Relaxed structures from a DFT study of PH adsorbed on Co/Si-terminated CoSi(100)

They can include metastable forms and reference structures, such as a clean host or a free molecule. Learned potentials proposed many of the starting structures, and made any amorphous part.

A slab (Co48HPSi48), relaxed in rev-vdW-DF2 with the first 48 atoms held:
98
Lattice="12.4992 0 0 -3.1248 9.3744 0 0 0 22.5" pbc="T T F"
Co 0 2.219 6
Co 6.25 2.219 6
Co 3.125 5.344 6
Co 9.374 5.344 6
Co 0 8.469 6
Co 6.25 8.469 6
Si 0.983 0 6.055
Si 7.232 0 6.055
Si 4.107 3.125 6.055
Si 10.357 3.125 6.055
Si 0.983 6.25 6.055
Si 7.232 6.25 6.055
Si 4.687 0.58 6.874
Si 10.937 0.58 6.874
Co 2.468 1.562 6.929
Co 8.718 1.562 6.929
Si 1.562 3.704 6.874
Si 7.812 3.704 6.874
Co -0.657 4.687 6.929
Co 5.593 4.687 6.929
Si -1.562 6.829 6.874
Si 4.687 6.829 6.874
Co 2.468 7.812 6.929
Co 8.718 7.812 6.929
Co 4.687 2.468 8.21
Co 10.937 2.468 8.21
Co 1.562 5.593 8.21
Co 7.812 5.593 8.21
Co -1.562 8.718 8.21
Co 4.687 8.718 8.21
Si 0.58 1.562 8.264
Si 6.829 1.562 8.264
Si 3.704 4.687 8.264
Si 9.954 4.687 8.264
Si 0.58 7.812 8.264
Si 6.829 7.812 8.264
Co 5.344 0 9.139
Co 11.594 0 9.139
Si 3.125 0.983 9.084
Si 9.374 0.983 9.084
Co 2.219 3.125 9.139
Co 8.469 3.125 9.139
Si 0 4.107 9.084
Si 6.25 4.107 9.084
Co -0.906 6.25 9.139
Co 5.344 6.25 9.139
Si 3.125 7.232 9.084
Si 9.374 7.232 9.084
Co 0.016 2.214 10.418
Co 6.257 2.218 10.427
Co 3.136 5.346 10.428
Co 9.388 5.336 10.423
Co 0.014 8.477 10.432
Co 6.261 8.46 10.426
Si 0.99 0 10.488
Si 7.229 0.002 10.491
Si 4.108 3.132 10.494
Si 10.355 3.113 10.483
Si 7.238 6.244 10.501
Si 0.981 6.262 10.478
Si 10.951 0.536 11.3
Si 4.684 0.588 11.309
Co 8.73 1.533 11.311
Co 2.468 1.575 11.329
Si 1.568 3.709 11.304
Si 7.818 3.698 11.305
Co -0.644 4.663 11.32
Co 5.628 4.663 11.309
Si -1.537 6.807 11.321
Si 4.691 6.824 11.305
Co 2.481 7.796 11.315
Co 8.751 7.769 11.315
Co 10.944 2.416 12.593
Co 4.713 2.503 12.624
Co 1.621 5.631 12.611
Co 7.893 5.63 12.642
Co -1.516 8.733 12.602
Co 4.729 8.745 12.605
Si 6.848 1.557 12.844
Si 3.759 4.684 12.824
Si 9.982 4.652 12.81
Si 0.605 7.832 12.829
Si 6.851 7.802 12.833
Si 0.635 1.505 12.858
Co 8.459 3.072 13.404
Si -0.085 3.895 13.419
Co 5.34 6.206 13.408
Co 2.191 9.345 13.415
Co 8.485 9.28 13.422
Si 9.452 0.911 13.474
Si 3.186 0.994 13.511
Co 2.158 3.177 13.485
Si 6.353 4.084 13.482
Co -0.833 6.132 13.498
Si 3.226 7.218 13.494
Si 9.52 7.169 13.494
H -1.672 6.587 14.724
P 1.279 5.002 14.757

A slab (Co48HPSi48), relaxed in rev-vdW-DF2 with the first 48 atoms held:
98
Lattice="12.4992 0 0 -3.1248 9.3744 0 0 0 22.5" pbc="T T F"
Co 0 2.219 6
Co 6.25 2.219 6
Co 3.125 5.344 6
Co 9.374 5.344 6
Co 0 8.469 6
Co 6.25 8.469 6
Si 0.983 0 6.055
Si 7.232 0 6.055
Si 4.107 3.125 6.055
Si 10.357 3.125 6.055
Si 0.983 6.25 6.055
Si 7.232 6.25 6.055
Si 4.687 0.58 6.874
Si 10.937 0.58 6.874
Co 2.468 1.562 6.929
Co 8.718 1.562 6.929
Si 1.562 3.704 6.874
Si 7.812 3.704 6.874
Co -0.657 4.687 6.929
Co 5.593 4.687 6.929
Si -1.562 6.829 6.874
Si 4.687 6.829 6.874
Co 2.468 7.812 6.929
Co 8.718 7.812 6.929
Co 4.687 2.468 8.21
Co 10.937 2.468 8.21
Co 1.562 5.593 8.21
Co 7.812 5.593 8.21
Co -1.562 8.718 8.21
Co 4.687 8.718 8.21
Si 0.58 1.562 8.264
Si 6.829 1.562 8.264
Si 3.704 4.687 8.264
Si 9.954 4.687 8.264
Si 0.58 7.812 8.264
Si 6.829 7.812 8.264
Co 5.344 0 9.139
Co 11.594 0 9.139
Si 3.125 0.983 9.084
Si 9.374 0.983 9.084
Co 2.219 3.125 9.139
Co 8.469 3.125 9.139
Si 0 4.107 9.084
Si 6.25 4.107 9.084
Co -0.906 6.25 9.139
Co 5.344 6.25 9.139
Si 3.125 7.232 9.084
Si 9.374 7.232 9.084
Co 0.01 2.216 10.423
Co 6.261 2.225 10.436
Co 3.133 5.34 10.415
Co 9.39 5.336 10.42
Co 0.015 8.464 10.428
Co 6.252 8.47 10.43
Si 0.986 0.002 10.488
Si 4.112 3.132 10.5
Si 10.355 3.122 10.494
Si 0.981 6.247 10.49
Si 7.235 6.251 10.484
Si 4.101 9.372 10.511
Si 4.694 0.585 11.299
Si 10.943 0.573 11.301
Co 2.488 1.538 11.307
Co 8.733 1.523 11.33
Si 1.57 3.684 11.298
Si 7.822 3.69 11.307
Co -0.637 4.662 11.311
Co 5.594 4.699 11.346
Si -1.558 6.817 11.302
Si 4.682 6.833 11.296
Co 2.489 7.784 11.32
Co 8.748 7.786 11.293
Co 4.735 2.512 12.629
Co 10.982 2.49 12.608
Co 1.587 5.582 12.61
Co 7.869 5.608 12.591
Co -1.526 8.745 12.606
Co 4.753 8.69 12.683
Si 0.608 1.549 12.84
Si 9.986 4.672 12.841
Si 0.577 7.812 12.822
Si 6.907 7.783 12.793
Si 6.861 1.56 12.85
Si 3.741 4.662 12.851
Co 2.21 3.069 13.409
Co 8.465 3.075 13.415
Co -0.918 6.199 13.409
Co 2.202 9.34 13.377
Co 8.463 9.323 13.402
Si 9.483 0.947 13.498
Si 3.222 0.952 13.464
Si 0.082 4.055 13.472
Si 6.354 4.088 13.502
Co 5.391 6.203 13.483
Si 3.008 7.125 13.483
Si 9.469 7.2 13.476
P 4.564 7.851 14.867
H 5.557 6.45 15.026

A slab (Co48HPSi48), relaxed in rev-vdW-DF2 with the first 48 atoms held:
98
Lattice="12.4992 0 0 -3.1248 9.3744 0 0 0 22.5" pbc="T T F"
Co 0 2.219 6
Co 6.25 2.219 6
Co 3.125 5.344 6
Co 9.374 5.344 6
Co 0 8.469 6
Co 6.25 8.469 6
Si 0.983 0 6.055
Si 7.232 0 6.055
Si 4.107 3.125 6.055
Si 10.357 3.125 6.055
Si 0.983 6.25 6.055
Si 7.232 6.25 6.055
Si 4.687 0.58 6.874
Si 10.937 0.58 6.874
Co 2.468 1.562 6.929
Co 8.718 1.562 6.929
Si 1.562 3.704 6.874
Si 7.812 3.704 6.874
Co -0.657 4.687 6.929
Co 5.593 4.687 6.929
Si -1.562 6.829 6.874
Si 4.687 6.829 6.874
Co 2.468 7.812 6.929
Co 8.718 7.812 6.929
Co 4.687 2.468 8.21
Co 10.937 2.468 8.21
Co 1.562 5.593 8.21
Co 7.812 5.593 8.21
Co -1.562 8.718 8.21
Co 4.687 8.718 8.21
Si 0.58 1.562 8.264
Si 6.829 1.562 8.264
Si 3.704 4.687 8.264
Si 9.954 4.687 8.264
Si 0.58 7.812 8.264
Si 6.829 7.812 8.264
Co 5.344 0 9.139
Co 11.594 0 9.139
Si 3.125 0.983 9.084
Si 9.374 0.983 9.084
Co 2.219 3.125 9.139
Co 8.469 3.125 9.139
Si 0 4.107 9.084
Si 6.25 4.107 9.084
Co -0.906 6.25 9.139
Co 5.344 6.25 9.139
Si 3.125 7.232 9.084
Si 9.374 7.232 9.084
Co 0.015 2.211 10.42
Co 6.258 2.216 10.415
Co 3.14 5.34 10.428
Co 9.377 5.345 10.431
Co 0.01 8.465 10.423
Co 6.261 8.475 10.436
Si 7.237 0.007 10.5
Si 4.106 3.122 10.49
Si 10.36 3.126 10.483
Si 7.226 6.246 10.511
Si 0.986 6.251 10.488
Si -2.144 9.372 10.494
Si 4.695 0.56 11.298
Si 10.947 0.565 11.307
Co 2.487 1.538 11.311
Co 8.718 1.574 11.346
Si 1.566 3.692 11.302
Si 7.807 3.707 11.298
Co -0.627 4.661 11.293
Co 5.613 4.659 11.321
Si -1.556 6.823 11.301
Si 4.694 6.835 11.299
Co 2.488 7.788 11.307
Co 8.733 7.772 11.33
Co 4.711 2.457 12.61
Co 10.995 2.483 12.591
Co 1.599 5.621 12.606
Co -1.517 8.739 12.608
Co 4.734 8.762 12.628
Co 7.878 5.565 12.683
Si 0.611 1.547 12.84
Si 3.701 4.687 12.821
Si 10.032 4.658 12.794
Si 0.608 7.799 12.84
Si 6.861 7.81 12.85
Si 6.866 1.538 12.852
Co 2.206 3.075 13.409
Co -0.912 6.198 13.402
Co 5.325 6.216 13.376
Co 2.209 9.319 13.409
Co 8.465 9.324 13.414
Si 3.207 0.93 13.472
Si 9.48 0.962 13.502
Co 8.517 3.077 13.486
Si 6.13 4.001 13.485
Si 0.094 4.075 13.476
Si 3.222 7.202 13.464
Si 9.483 7.196 13.498
P 7.687 4.726 14.868
H 8.676 3.32 15.032

A slab (Co48HPSi48), relaxed in rev-vdW-DF2 with the first 48 atoms held:
98
Lattice="12.4992 0 0 -3.1248 9.3744 0 0 0 22.5" pbc="T T F"
Co 0 2.219 6
Co 6.25 2.219 6
Co 3.125 5.344 6
Co 9.374 5.344 6
Co 0 8.469 6
Co 6.25 8.469 6
Si 0.983 0 6.055
Si 7.232 0 6.055
Si 4.107 3.125 6.055
Si 10.357 3.125 6.055
Si 0.983 6.25 6.055
Si 7.232 6.25 6.055
Si 4.687 0.58 6.874
Si 10.937 0.58 6.874
Co 2.468 1.562 6.929
Co 8.718 1.562 6.929
Si 1.562 3.704 6.874
Si 7.812 3.704 6.874
Co -0.657 4.687 6.929
Co 5.593 4.687 6.929
Si -1.562 6.829 6.874
Si 4.687 6.829 6.874
Co 2.468 7.812 6.929
Co 8.718 7.812 6.929
Co 4.687 2.468 8.21
Co 10.937 2.468 8.21
Co 1.562 5.593 8.21
Co 7.812 5.593 8.21
Co -1.562 8.718 8.21
Co 4.687 8.718 8.21
Si 0.58 1.562 8.264
Si 6.829 1.562 8.264
Si 3.704 4.687 8.264
Si 9.954 4.687 8.264
Si 0.58 7.812 8.264
Si 6.829 7.812 8.264
Co 5.344 0 9.139
Co 11.594 0 9.139
Si 3.125 0.983 9.084
Si 9.374 0.983 9.084
Co 2.219 3.125 9.139
Co 8.469 3.125 9.139
Si 0 4.107 9.084
Si 6.25 4.107 9.084
Co -0.906 6.25 9.139
Co 5.344 6.25 9.139
Si 3.125 7.232 9.084
Si 9.374 7.232 9.084
Co 0.006 2.21 10.431
Co 6.256 2.224 10.409
Co 3.133 5.336 10.425
Co 9.393 5.345 10.424
Co 0.012 8.47 10.425
Co 6.27 8.471 10.421
Si 7.234 0.002 10.475
Si 4.102 3.125 10.482
Si 10.354 3.115 10.506
Si 0.98 6.25 10.501
Si 7.24 6.255 10.489
Si -2.138 9.372 10.505
Si 4.706 0.559 11.321
Si 10.938 0.566 11.321
Co 2.492 1.524 11.331
Co 8.733 1.53 11.337
Si 1.567 3.68 11.306
Si 7.828 3.722 11.285
Co -0.646 4.654 11.314
Co 5.611 4.665 11.299
Si -1.544 6.825 11.305
Si 4.691 6.795 11.292
Co 2.474 7.798 11.325
Co 8.754 7.79 11.31
Co 4.711 2.499 12.59
Co 10.966 2.475 12.634
Co 1.598 5.592 12.608
Co 7.866 5.633 12.611
Co -1.478 8.744 12.636
Co 4.763 8.679 12.557
Si 6.82 1.665 12.695
Si 0.595 1.536 12.845
Si 3.735 4.657 12.85
Si 6.878 7.79 12.817
Si 9.992 4.677 12.87
Si 0.662 7.82 12.906
Co 2.214 3.051 13.414
Co 8.435 3.115 13.381
Co -0.89 6.21 13.393
Co 5.324 6.202 13.417
Co 8.444 9.316 13.428
Si 3.28 0.939 13.507
Si 0.086 4.055 13.469
Si 6.334 4.104 13.473
Si 3.187 7.145 13.462
Si 9.491 7.204 13.471
Co 2.369 9.336 13.486
Si 9.405 0.934 13.586
P 4.331 9.348 14.723
H 4.826 8.208 15.478

A slab (Co48HPSi48), relaxed in rev-vdW-DF2 with the first 48 atoms held:
98
Lattice="12.4992 0 0 -3.1248 9.3744 0 0 0 22.5" pbc="T T F"
Co 0 2.219 6
Co 6.25 2.219 6
Co 3.125 5.344 6
Co 9.374 5.344 6
Co 0 8.469 6
Co 6.25 8.469 6
Si 0.983 0 6.055
Si 7.232 0 6.055
Si 4.107 3.125 6.055
Si 10.357 3.125 6.055
Si 0.983 6.25 6.055
Si 7.232 6.25 6.055
Si 4.687 0.58 6.874
Si 10.937 0.58 6.874
Co 2.468 1.562 6.929
Co 8.718 1.562 6.929
Si 1.562 3.704 6.874
Si 7.812 3.704 6.874
Co -0.657 4.687 6.929
Co 5.593 4.687 6.929
Si -1.562 6.829 6.874
Si 4.687 6.829 6.874
Co 2.468 7.812 6.929
Co 8.718 7.812 6.929
Co 4.687 2.468 8.21
Co 10.937 2.468 8.21
Co 1.562 5.593 8.21
Co 7.812 5.593 8.21
Co -1.562 8.718 8.21
Co 4.687 8.718 8.21
Si 0.58 1.562 8.264
Si 6.829 1.562 8.264
Si 3.704 4.687 8.264
Si 9.954 4.687 8.264
Si 0.58 7.812 8.264
Si 6.829 7.812 8.264
Co 5.344 0 9.139
Co 11.594 0 9.139
Si 3.125 0.983 9.084
Si 9.374 0.983 9.084
Co 2.219 3.125 9.139
Co 8.469 3.125 9.139
Si 0 4.107 9.084
Si 6.25 4.107 9.084
Co -0.906 6.25 9.139
Co 5.344 6.25 9.139
Si 3.125 7.232 9.084
Si 9.374 7.232 9.084
Co 0.013 2.224 10.421
Co 6.27 2.214 10.421
Co 3.129 5.337 10.434
Co 9.384 5.342 10.427
Co 0.01 8.463 10.429
Co 6.261 8.47 10.423
Si 0.983 0.007 10.491
Si 4.107 3.124 10.487
Si 10.359 3.13 10.494
Si 0.98 6.234 10.516
Si 7.231 6.253 10.487
Si 4.111 9.373 10.492
Si 4.706 0.556 11.295
Si 10.943 0.58 11.301
Co 2.488 1.536 11.319
Co 8.743 1.546 11.311
Si 1.571 3.676 11.333
Si 7.813 3.696 11.306
Co -0.644 4.672 11.325
Co 5.61 4.659 11.302
Si -1.572 6.845 11.287
Si 4.694 6.817 11.302
Co 2.49 7.769 11.322
Co 8.724 7.803 11.301
Co 4.757 2.47 12.58
Co 10.977 2.499 12.624
Co 7.834 5.626 12.603
Co 4.735 8.738 12.605
Co -1.521 8.767 12.614
Co 1.575 5.55 12.656
Si 6.87 1.544 12.844
Si 0.609 1.571 12.836
Si 3.761 4.653 12.848
Si 9.936 4.704 12.826
Si 0.611 7.791 12.841
Si 6.857 7.805 12.845
Co 2.336 3.008 13.445
Co 8.453 3.081 13.418
Co 5.335 6.197 13.409
Co -0.975 6.267 13.374
Co 2.235 9.304 13.398
Co 8.45 9.349 13.412
Si 3.264 0.907 13.466
Si 9.46 0.954 13.473
Si 6.338 4.073 13.479
Si 3.232 7.186 13.483
Si 9.437 7.233 13.464
Si -0.166 4.125 13.556
P 1.407 3.958 15.145
H 1.754 5.355 15.307
